Relaxed surfaces of CaAlLiN2 (P2/m)

Miller indices refer to the conventional cell with roughly a = 6.0 Å, b = 3.3 Å, c = 5.8 Å, beta = 90.8°. A slab's termination, or an adsorbate's site, needn't be the most stable one. Unless it was free, the lattice is the bulk crystal's, which may come from another functional.

A (101) slab (12 Al, 12 Ca, 12 Li and 24 N atoms), relaxed in r2SCAN:
60
Lattice="6.5552 0 0 0 8.2327 0 0 0 27.6294" pbc="T T F"
Ca 0 6.547 7.516
Li 3.278 8.111 7.507
Li 0 0.951 7.706
N 1.548 7.965 8.176
N 5.007 7.965 8.176
N 0 2.204 9.301
Al 1.689 1.145 9.4
Al 4.867 1.145 9.4
N 3.278 2.234 9.393
Ca 1.661 3.998 9.704
Ca 4.894 3.998 9.704
N 0 5.84 9.793
Al 1.706 6.916 9.766
Al 4.849 6.916 9.766
N 3.278 5.832 9.987
N 1.649 0.108 11.07
N 4.907 0.108 11.07
Li 0 7.231 11.552
Li 3.278 7.208 11.62
Ca 0 1.855 11.702
Ca 3.278 1.858 11.745
Li 0 4.777 11.826
Li 3.278 4.783 11.826
N 1.637 3.661 12.346
N 4.919 3.661 12.346
N 0 6.166 13.441
N 3.278 6.172 13.475
Al 1.644 5.101 13.6
Al 4.912 5.101 13.6
Ca 1.639 8.009 13.815
Ca 4.916 8.009 13.815
Al 1.634 2.685 14.03
Al 4.921 2.685 14.03
N 0 1.614 14.155
N 3.278 1.62 14.189
N 1.641 4.125 15.283
N 4.914 4.125 15.283
Li 0 3.003 15.803
Li 3.278 3.009 15.803
Ca 0 5.929 15.884
Ca 3.278 5.931 15.927
Li 0 0.578 16.009
Li 3.278 0.555 16.077
N 1.629 7.678 16.56
N 4.926 7.678 16.56
N 0 1.954 17.643
N 3.278 1.946 17.837
Al 1.572 0.871 17.863
Al 4.984 0.871 17.863
Ca 1.616 3.788 17.925
Ca 4.939 3.788 17.925
N 0 5.552 18.236
Al 1.589 6.641 18.229
Al 4.966 6.641 18.229
N 3.278 5.582 18.329
N 1.729 8.054 19.453
N 4.826 8.054 19.453
Li 3.278 6.835 19.923
Ca 3.278 1.239 20.113
Li 0 7.907 20.122

A (101) slab (6 Al, 6 Ca, 6 Li and 12 N atoms), relaxed in r2SCAN with the first 13 atoms held:
30
Lattice="3.2776 0 0 0 8.2327 0 0 0 27.5357" pbc="T T F"
Li 0 7.229 11.619
Ca 0 1.891 11.713
Li 0 4.785 11.807
N 1.639 3.656 12.349
N 0 6.175 13.466
Al 1.639 5.101 13.597
Ca 1.639 8.009 13.815
Al 1.639 2.685 14.033
N 0 1.611 14.164
N 1.639 4.13 15.281
Li 0 3.001 15.823
Ca 0 5.895 15.916
Li 0 0.557 16.01
Ca 0 6.563 7.345
Li 0 1.053 7.587
N 1.639 7.991 8.084
N 0 2.165 9.289
Al 1.639 1.112 9.422
Ca 1.639 3.97 9.539
N 0 5.853 9.723
Al 1.639 6.911 9.757
N 1.639 0.077 11.021
N 1.639 7.643 16.485
N 0 1.93 17.589
Al 1.639 0.886 17.84
Ca 1.639 3.729 18.065
N 0 5.516 18.238
Al 1.639 6.592 18.303
N 1.639 8.081 19.362
Li 0 8.195 20.245

A (201) slab (8 Al, 8 Ca, 8 Li and 16 N atoms), relaxed in r2SCAN:
40
Lattice="3.2776 0 0 0 12.9392 0 0 0 24.7463" pbc="T T F"
Li 0 1.298 7.555
Al 1.639 8.098 7.959
N 0 7.122 8.059
Ca 1.639 5.153 8.249
Ca 0 11.504 8.28
N 1.639 0.553 8.37
N 0 3.33 8.578
N 1.639 9.773 8.645
Al 1.639 2.34 9.051
Li 0 8.949 9.456
Al 1.639 0.179 10.243
Li 0 6.606 10.219
N 0 12.163 10.744
N 1.639 1.964 10.961
Ca 0 3.837 10.987
N 1.639 5.748 11.029
Ca 1.639 10.36 11.104
N 0 8.459 11.389
Li 0 1.05 11.836
Al 1.639 7.503 11.812
Al 1.639 5.322 12.934
Li 0 11.775 12.911
N 0 4.367 13.357
Ca 1.639 2.466 13.643
N 1.639 7.078 13.717
Ca 0 8.988 13.759
N 1.639 10.861 13.785
N 0 0.662 14.003
Li 0 6.219 14.528
Al 1.639 12.647 14.503
Li 0 3.876 15.29
Al 1.639 10.485 15.695
N 1.639 3.052 16.102
N 0 9.495 16.168
N 1.639 12.272 16.376
Ca 0 1.321 16.466
Ca 1.639 7.673 16.497
N 0 5.703 16.687
Al 1.639 4.728 16.788
Li 0 11.527 17.191

A (11-1) slab (8 Al, 8 Ca, 8 Li and 16 N atoms), relaxed in r2SCAN:
40
Lattice="6.6669 0 0 -1.5012 6.6356 0 0 0 24.2301" pbc="T T F"
Li 1.98 1.279 7.5
Al 1.14 4.774 7.88
N 0.79 2.955 8.05
Ca 5.108 3.868 8.127
Ca 5.768 0.578 8.171
N -0.18 6.024 8.184
N 2.893 4.985 8.426
N 3.803 1.91 8.568
Al 2.456 3.109 9.029
Li 3.206 0.091 9.164
Li 0.265 2.552 10.016
Al -0.464 5.969 10.1
N -0.919 4.157 10.629
N 6.382 0.612 10.688
Ca 3.488 5.209 10.842
Ca 4.358 1.989 10.863
N 2.102 3.163 10.956
N 1.199 6.184 11.024
Li 1.616 1.193 11.546
Al 0.736 4.406 11.576
Al 6.152 0.611 12.654
Li 5.273 3.825 12.684
N 4.188 5.469 13.206
N 4.786 1.855 13.274
Ca 2.53 3.029 13.367
Ca 1.899 6.444 13.388
N 0.506 4.405 13.543
N 1.141 0.861 13.601
Al -0.816 5.684 14.13
Li -0.044 2.466 14.214
Li 3.682 4.927 15.066
Al 4.432 1.909 15.201
N 3.085 3.108 15.662
N 3.995 0.033 15.804
N -1.1 5.63 16.046
Ca 1.781 1.149 16.103
Ca 1.12 4.439 16.059
N 6.098 2.063 16.181
Al 5.748 0.243 16.35
Li 4.909 3.739 16.73

A (100) slab (12 Al, 12 Ca, 12 Li and 24 N atoms), relaxed in r2SCAN:
60
Lattice="6.5552 0 0 3.2776 5.8055 0 0 0 32.9012" pbc="T T F"
Ca 4.916 0.292 7.633
N 3.369 1.594 8.64
N 6.464 1.594 8.64
Li 3.395 3.67 8.647
Li 6.438 3.67 8.647
Al 1.639 2.115 9.294
N 8.194 4.108 9.485
Al 4.916 2.169 9.612
N 4.916 4.031 9.798
Ca 3.334 5.76 10.463
Ca 6.499 5.76 10.463
N 1.639 1.65 11.223
N 4.916 1.582 11.44
Al 8.194 3.522 11.426
Al 4.916 3.507 11.612
N 3.253 4.163 12.378
N 6.58 4.163 12.378
Li 3.224 1.999 12.521
Li 6.609 1.999 12.521
Ca 8.194 5.72 13.406
Ca 4.916 5.642 13.532
Li 3.244 3.552 14.417
Li 6.588 3.552 14.417
N 3.269 1.393 14.558
N 6.564 1.393 14.558
Al 1.639 2.037 15.432
Al 4.916 2.039 15.418
N 4.916 3.94 15.604
N 8.194 3.936 15.618
Ca 3.278 5.616 16.451
Ca 6.555 5.616 16.451
N 1.639 1.49 17.283
N 4.916 1.486 17.298
Al 4.916 3.387 17.483
Al 8.194 3.389 17.469
N 3.269 4.033 18.343
N 6.564 4.033 18.343
Li 3.244 1.874 18.484
Li 6.588 1.874 18.484
Ca 8.194 5.59 19.369
Ca 4.916 5.512 19.495
Li 3.224 3.427 20.38
Li 6.609 3.427 20.38
N 3.253 1.263 20.523
N 6.58 1.263 20.523
Al 4.916 1.919 21.289
Al 1.639 1.904 21.476
N 4.916 3.844 21.461
N 8.194 3.776 21.678
Ca 3.222 5.471 22.438
Ca 6.611 5.471 22.438
N 4.916 1.396 23.103
Al 4.916 3.257 23.289
N 1.639 1.318 23.416
Al 8.194 3.311 23.607
Li 3.395 1.757 24.254
Li 6.438 1.757 24.254
N 3.369 3.832 24.261
N 6.464 3.832 24.261
Ca 4.916 5.134 25.268
